Relaxed structures from a DFT study of these cases:
- Sb on Ru's site in RuAl (Pm-3m)
- Sb on Al's site in RuAl (Pm-3m)

They can include metastable forms and reference structures, such as a clean host or a free molecule. Learned potentials proposed many of the starting structures, and made any amorphous part.

A periodic cell (Al108Ru107Sb), relaxed in r2SCAN:
216
Lattice="8.9509 8.9509 8.9509 -8.9509 8.9509 -8.9509 -8.9509 -8.9509 8.9509" pbc="T T T"
Al -7.334 7.334 -7.334
Ru -8.951 5.957 -5.957
Ru -5.957 8.951 -5.957
Ru -5.927 5.927 -5.927
Al -10.438 4.465 -4.465
Al -7.464 4.465 -4.465
Al -4.475 4.475 -4.475
Al -7.462 7.462 -4.481
Al -4.465 7.464 -4.465
Al -4.465 10.438 -4.465
Ru -11.932 2.98 -2.98
Ru -8.951 2.977 -2.977
Ru -5.97 2.98 -2.98
Ru -3.024 3.024 -3.024
Ru -8.951 5.967 -2.981
Ru -5.971 5.971 -2.981
Ru -2.98 5.97 -2.98
Ru -5.967 8.951 -2.981
Ru -2.977 8.951 -2.977
Ru -2.98 11.932 -2.98
Al -1.617 1.617 -1.617
Al -13.432 1.489 -1.489
Al -10.446 1.485 -1.485
Al -7.456 1.485 -1.485
Al -4.47 1.489 -1.489
Al -10.442 4.475 -1.491
Al -7.459 4.475 -1.491
Al -4.486 4.486 -1.487
Al -1.489 4.47 -1.489
Al -7.466 7.466 -1.495
Al -4.475 7.459 -1.491
Al -1.485 7.456 -1.485
Al -4.475 10.442 -1.491
Al -1.485 10.446 -1.485
Al -1.489 13.432 -1.489
Ru -15.02 0 0
Ru -11.951 0 0
Ru -8.951 0 0
Ru -5.95 0 0
Ru -2.882 0 0
Sb 0 0 0
Ru 0 2.882 0
Ru -11.932 2.983 0
Ru -8.951 2.985 0
Ru -5.97 2.983 0
Ru -2.993 2.993 0
Ru -8.951 5.966 0
Ru -5.974 5.974 0
Ru -2.983 5.97 0
Ru 0 5.95 0
Ru -5.966 8.951 0
Ru -2.985 8.951 0
Ru 0 8.951 0
Ru -2.983 11.932 0
Ru 0 11.951 0
Ru 0 15.02 0
Al -13.432 -1.489 1.489
Al -10.446 -1.485 1.485
Al -7.456 -1.485 1.485
Al -4.47 -1.489 1.489
Al -13.432 1.489 1.489
Al -10.446 1.485 1.485
Al -7.456 1.485 1.485
Al -4.47 1.489 1.489
Al -10.442 4.475 1.491
Al -7.459 4.475 1.491
Al -4.486 4.486 1.487
Al -1.489 4.47 1.489
Al 1.489 4.47 1.489
Al -7.466 7.466 1.495
Al -4.475 7.459 1.491
Al -1.485 7.456 1.485
Al 1.485 7.456 1.485
Al -4.475 10.442 1.491
Al -1.485 10.446 1.485
Al 1.485 10.446 1.485
Al -1.489 13.432 1.489
Al 1.489 13.432 1.489
Al -1.617 -1.617 1.617
Al -1.617 1.617 1.617
Al 1.617 1.617 1.617
Ru 0 0 2.882
Ru -11.932 -2.98 2.98
Ru -8.951 -2.977 2.977
Ru -5.97 -2.98 2.98
Ru -3.024 -3.024 3.024
Ru -11.932 0 2.983
Ru -8.951 0 2.985
Ru -5.97 0 2.983
Ru -2.993 0 2.993
Ru -11.932 2.98 2.98
Ru -8.951 2.977 2.977
Ru -5.97 2.98 2.98
Ru -3.024 3.024 3.024
Ru 0 2.993 2.993
Ru 3.024 3.024 3.024
Ru -8.951 5.967 2.981
Ru -5.971 5.971 2.981
Ru -2.98 5.97 2.98
Ru 0 5.97 2.983
Ru 2.98 5.97 2.98
Ru -5.967 8.951 2.981
Ru -2.977 8.951 2.977
Ru 0 8.951 2.985
Ru 2.977 8.951 2.977
Ru -2.98 11.932 2.98
Ru 0 11.932 2.983
Ru 2.98 11.932 2.98
Al -10.438 -4.465 4.465
Al -7.464 -4.465 4.465
Al -4.475 -4.475 4.475
Al -10.442 -1.491 4.475
Al -7.459 -1.491 4.475
Al -4.486 -1.487 4.486
Al -1.489 -1.489 4.47
Al -10.442 1.491 4.475
Al -7.459 1.491 4.475
Al -4.486 1.487 4.486
Al -1.489 1.489 4.47
Al 1.489 1.489 4.47
Al -10.438 4.465 4.465
Al -7.464 4.465 4.465
Al -4.475 4.475 4.475
Al -1.487 4.486 4.486
Al 1.487 4.486 4.486
Al 4.475 4.475 4.475
Al -7.462 7.462 4.481
Al -4.465 7.464 4.465
Al -1.491 7.459 4.475
Al 1.491 7.459 4.475
Al 4.465 7.464 4.465
Al -4.465 10.438 4.465
Al -1.491 10.442 4.475
Al 1.491 10.442 4.475
Al 4.465 10.438 4.465
Ru -5.927 -5.927 5.927
Ru -5.927 5.927 5.927
Ru 5.927 5.927 5.927
Ru -8.951 -5.957 5.957
Ru -8.951 -2.981 5.967
Ru -5.971 -2.981 5.971
Ru -2.98 -2.98 5.97
Ru -8.951 0 5.966
Ru -5.974 0 5.974
Ru -2.983 0 5.97
Ru 0 0 5.95
Ru -8.951 2.981 5.967
Ru -5.971 2.981 5.971
Ru -2.98 2.98 5.97
Ru 0 2.983 5.97
Ru 2.98 2.98 5.97
Ru -8.951 5.957 5.957
Ru -2.981 5.971 5.971
Ru 0 5.974 5.974
Ru 2.981 5.971 5.971
Ru -5.957 8.951 5.957
Ru -2.981 8.951 5.967
Ru 0 8.951 5.966
Ru 2.981 8.951 5.967
Ru 5.957 8.951 5.957
Al -7.334 -7.334 7.334
Al -7.334 7.334 7.334
Al 7.334 7.334 7.334
Al -7.462 -4.481 7.462
Al -4.465 -4.465 7.464
Al -7.466 -1.495 7.466
Al -4.475 -1.491 7.459
Al -1.485 -1.485 7.456
Al -7.466 1.495 7.466
Al -4.475 1.491 7.459
Al -1.485 1.485 7.456
Al 1.485 1.485 7.456
Al -7.462 4.481 7.462
Al -4.465 4.465 7.464
Al -1.491 4.475 7.459
Al 1.491 4.475 7.459
Al 4.465 4.465 7.464
Al -4.481 7.462 7.462
Al -1.495 7.466 7.466
Al 1.495 7.466 7.466
Al 4.481 7.462 7.462
Ru -5.957 -5.957 8.951
Ru -5.967 -2.981 8.951
Ru -2.977 -2.977 8.951
Ru -5.966 0 8.951
Ru -2.985 0 8.951
Ru 0 0 8.951
Ru -5.967 2.981 8.951
Ru -2.977 2.977 8.951
Ru 0 2.985 8.951
Ru 2.977 2.977 8.951
Ru -5.957 5.957 8.951
Ru -2.981 5.967 8.951
Ru 0 5.966 8.951
Ru 2.981 5.967 8.951
Ru 5.957 5.957 8.951
Al -4.465 -4.465 10.438
Al -4.475 -1.491 10.442
Al -1.485 -1.485 10.446
Al -4.475 1.491 10.442
Al -1.485 1.485 10.446
Al 1.485 1.485 10.446
Al -4.465 4.465 10.438
Al -1.491 4.475 10.442
Al 1.491 4.475 10.442
Al 4.465 4.465 10.438
Ru -2.98 -2.98 11.932
Ru -2.983 0 11.932
Ru -2.98 2.98 11.932
Ru 0 2.983 11.932
Ru 2.98 2.98 11.932
Ru 0 0 11.951
Al -1.489 -1.489 13.432
Al -1.489 1.489 13.432
Al 1.489 1.489 13.432
Ru 0 0 15.02

A periodic cell (Al107Ru108Sb), relaxed in r2SCAN:
216
Lattice="8.9509 8.9509 8.9509 -8.9509 8.9509 -8.9509 -8.9509 -8.9509 8.9509" pbc="T T T"
Ru -8.957 5.961 -5.961
Ru -5.961 5.961 -5.961
Ru -5.952 8.935 -5.952
Al -10.444 4.473 -4.474
Al -7.459 4.474 -4.475
Al -4.474 4.473 -4.474
Al -4.466 7.449 -4.466
Al -7.459 7.453 -4.469
Al -4.469 10.443 -4.469
Ru -8.95 2.983 -2.984
Ru -5.968 2.983 -2.984
Ru -8.95 5.964 -2.98
Ru -5.968 5.964 -2.98
Ru -2.984 5.967 -2.984
Ru -5.961 8.945 -2.977
Ru -2.98 8.952 -2.98
Ru -2.98 11.934 -2.98
Al -10.441 1.492 -1.492
Al -7.459 1.492 -1.491
Al -4.477 1.492 -1.492
Al -10.44 4.477 -1.493
Al -7.459 4.474 -1.49
Al -4.478 4.477 -1.493
Al -1.502 4.485 -1.502
Al -7.459 7.459 -1.49
Al -4.474 7.458 -1.489
Al -1.493 7.462 -1.493
Al -4.475 10.443 -1.49
Al -1.49 10.443 -1.49
Al -1.493 13.424 -1.493
Ru -8.95 0 0
Ru -5.968 0 0
Ru -11.928 2.99 -0.006
Ru -8.95 2.983 0
Ru -5.968 2.983 0
Ru -2.99 2.99 -0.006
Ru -0.016 2.999 -0.016
Ru -8.95 5.967 0.001
Ru -5.968 5.967 0.001
Ru -2.987 5.971 0.001
Ru -0.006 5.973 -0.006
Ru -5.967 8.951 0.001
Ru -2.984 8.952 0.001
Ru 0 8.952 0
Ru -2.984 11.933 0.001
Ru 0 11.934 0
Ru -0.006 14.912 -0.006
Al -10.441 -1.492 1.492
Al -7.459 -1.491 1.492
Al -4.477 -1.492 1.492
Al -13.368 1.492 1.492
Al -10.443 1.492 1.492
Al -7.459 1.492 1.492
Al -4.475 1.492 1.492
Al -1.55 1.492 1.492
Sb 1.492 1.492 1.492
Al -10.441 4.476 1.492
Al -7.459 4.475 1.492
Al -4.477 4.476 1.492
Al -1.498 4.482 1.492
Al 1.492 4.534 1.492
Al -7.459 7.46 1.492
Al -4.477 7.461 1.492
Al -1.492 7.461 1.492
Al 1.492 7.459 1.492
Al -4.476 10.443 1.492
Al -1.491 10.443 1.492
Al 1.492 10.443 1.492
Al -1.492 13.425 1.492
Al 1.492 13.427 1.492
Al 1.492 16.352 1.492
Ru -8.95 -2.984 2.983
Ru -5.968 -2.984 2.983
Ru -11.928 -0.006 2.99
Ru -8.95 0 2.983
Ru -5.968 0 2.983
Ru -2.99 -0.006 2.99
Ru -0.016 -0.016 2.999
Ru -11.928 2.99 2.99
Ru -8.95 2.983 2.983
Ru -5.968 2.983 2.983
Ru -2.99 2.99 2.99
Ru -0.016 2.999 2.999
Ru 2.999 2.999 2.999
Ru -8.95 5.967 2.983
Ru -5.968 5.967 2.983
Ru -2.987 5.971 2.983
Ru -0.006 5.973 2.99
Ru 2.99 5.973 2.99
Ru -5.967 8.951 2.983
Ru -2.984 8.952 2.983
Ru 0 8.952 2.983
Ru 2.983 8.952 2.983
Ru -2.984 11.933 2.983
Ru 0 11.934 2.983
Ru 2.983 11.934 2.983
Al -10.444 -4.474 4.473
Al -7.459 -4.475 4.474
Al -4.474 -4.474 4.473
Al -10.44 -1.493 4.477
Al -7.459 -1.49 4.474
Al -4.478 -1.493 4.477
Al -1.502 -1.502 4.485
Al -10.441 1.492 4.476
Al -7.459 1.492 4.475
Al -4.477 1.492 4.476
Al -1.498 1.492 4.482
Al 1.492 1.492 4.534
Al -10.44 4.477 4.477
Al -7.459 4.474 4.474
Al -4.478 4.477 4.477
Al -1.502 4.485 4.485
Al 1.492 4.482 4.482
Al 4.485 4.485 4.485
Al -7.459 7.459 4.474
Al -4.474 7.458 4.473
Al -1.493 7.462 4.477
Al 1.492 7.461 4.476
Al 4.477 7.462 4.477
Al -4.475 10.443 4.474
Al -1.49 10.443 4.474
Al 1.492 10.443 4.475
Al 4.474 10.443 4.474
Ru -8.957 -5.961 5.961
Ru -5.961 -5.961 5.961
Ru -8.95 -2.98 5.964
Ru -5.968 -2.98 5.964
Ru -2.984 -2.984 5.967
Ru -8.95 0.001 5.967
Ru -5.968 0.001 5.967
Ru -2.987 0.001 5.971
Ru -0.006 -0.006 5.973
Ru -8.95 2.983 5.967
Ru -5.968 2.983 5.967
Ru -2.987 2.983 5.971
Ru -0.006 2.99 5.973
Ru 2.99 2.99 5.973
Ru -8.95 5.964 5.964
Ru -5.968 5.964 5.964
Ru -2.984 5.967 5.967
Ru 0.001 5.971 5.971
Ru 2.983 5.971 5.971
Ru 5.967 5.967 5.967
Ru -5.961 8.945 5.961
Ru -2.98 8.952 5.964
Ru 0.001 8.952 5.967
Ru 2.983 8.952 5.967
Ru 5.964 8.952 5.964
Ru -2.98 11.934 5.964
Ru 5.964 11.934 5.964
Al -4.466 -4.466 7.449
Al -4.466 7.449 7.449
Al 7.449 7.449 7.449
Al -7.459 -4.469 7.453
Al -7.459 -1.49 7.459
Al -4.474 -1.489 7.458
Al -1.493 -1.493 7.462
Al -7.459 1.492 7.46
Al -4.477 1.492 7.461
Al -1.492 1.492 7.461
Al 1.492 1.492 7.459
Al -7.459 4.474 7.459
Al -4.474 4.473 7.458
Al -1.493 4.477 7.462
Al 1.492 4.476 7.461
Al 4.477 4.477 7.462
Al -7.459 7.453 7.453
Al -1.489 7.458 7.458
Al 1.492 7.461 7.461
Al 4.473 7.458 7.458
Al -4.469 10.443 7.453
Al 7.453 10.443 7.453
Ru -5.952 -5.952 8.935
Ru -5.961 -2.977 8.945
Ru -5.961 5.961 8.945
Ru -5.952 8.935 8.935
Ru -2.977 8.945 8.945
Ru 5.961 8.945 8.945
Ru 8.935 8.935 8.935
Ru -2.98 -2.98 8.952
Ru -5.967 0.001 8.951
Ru -2.984 0.001 8.952
Ru 0 0 8.952
Ru -5.967 2.983 8.951
Ru -2.984 2.983 8.952
Ru 0 2.983 8.952
Ru 2.983 2.983 8.952
Ru -2.98 5.964 8.952
Ru 0.001 5.967 8.952
Ru 2.983 5.967 8.952
Ru 5.964 5.964 8.952
Al -4.469 -4.469 10.443
Al -4.475 -1.49 10.443
Al -1.49 -1.49 10.443
Al -4.476 1.492 10.443
Al -1.491 1.492 10.443
Al 1.492 1.492 10.443
Al -4.475 4.474 10.443
Al -1.49 4.474 10.443
Al 1.492 4.475 10.443
Al 4.474 4.474 10.443
Al -4.469 7.453 10.443
Al 7.453 7.453 10.443
Ru -2.98 -2.98 11.934
Ru -2.984 0.001 11.933
Ru 0 0 11.934
Ru -2.984 2.983 11.933
Ru 0 2.983 11.934
Ru 2.983 2.983 11.934
Ru -2.98 5.964 11.934
Ru 5.964 5.964 11.934
Al -1.493 -1.493 13.424
Al -1.492 1.492 13.425
Al 1.492 1.492 13.427
Ru -0.006 -0.006 14.912
Al 1.492 1.492 16.352
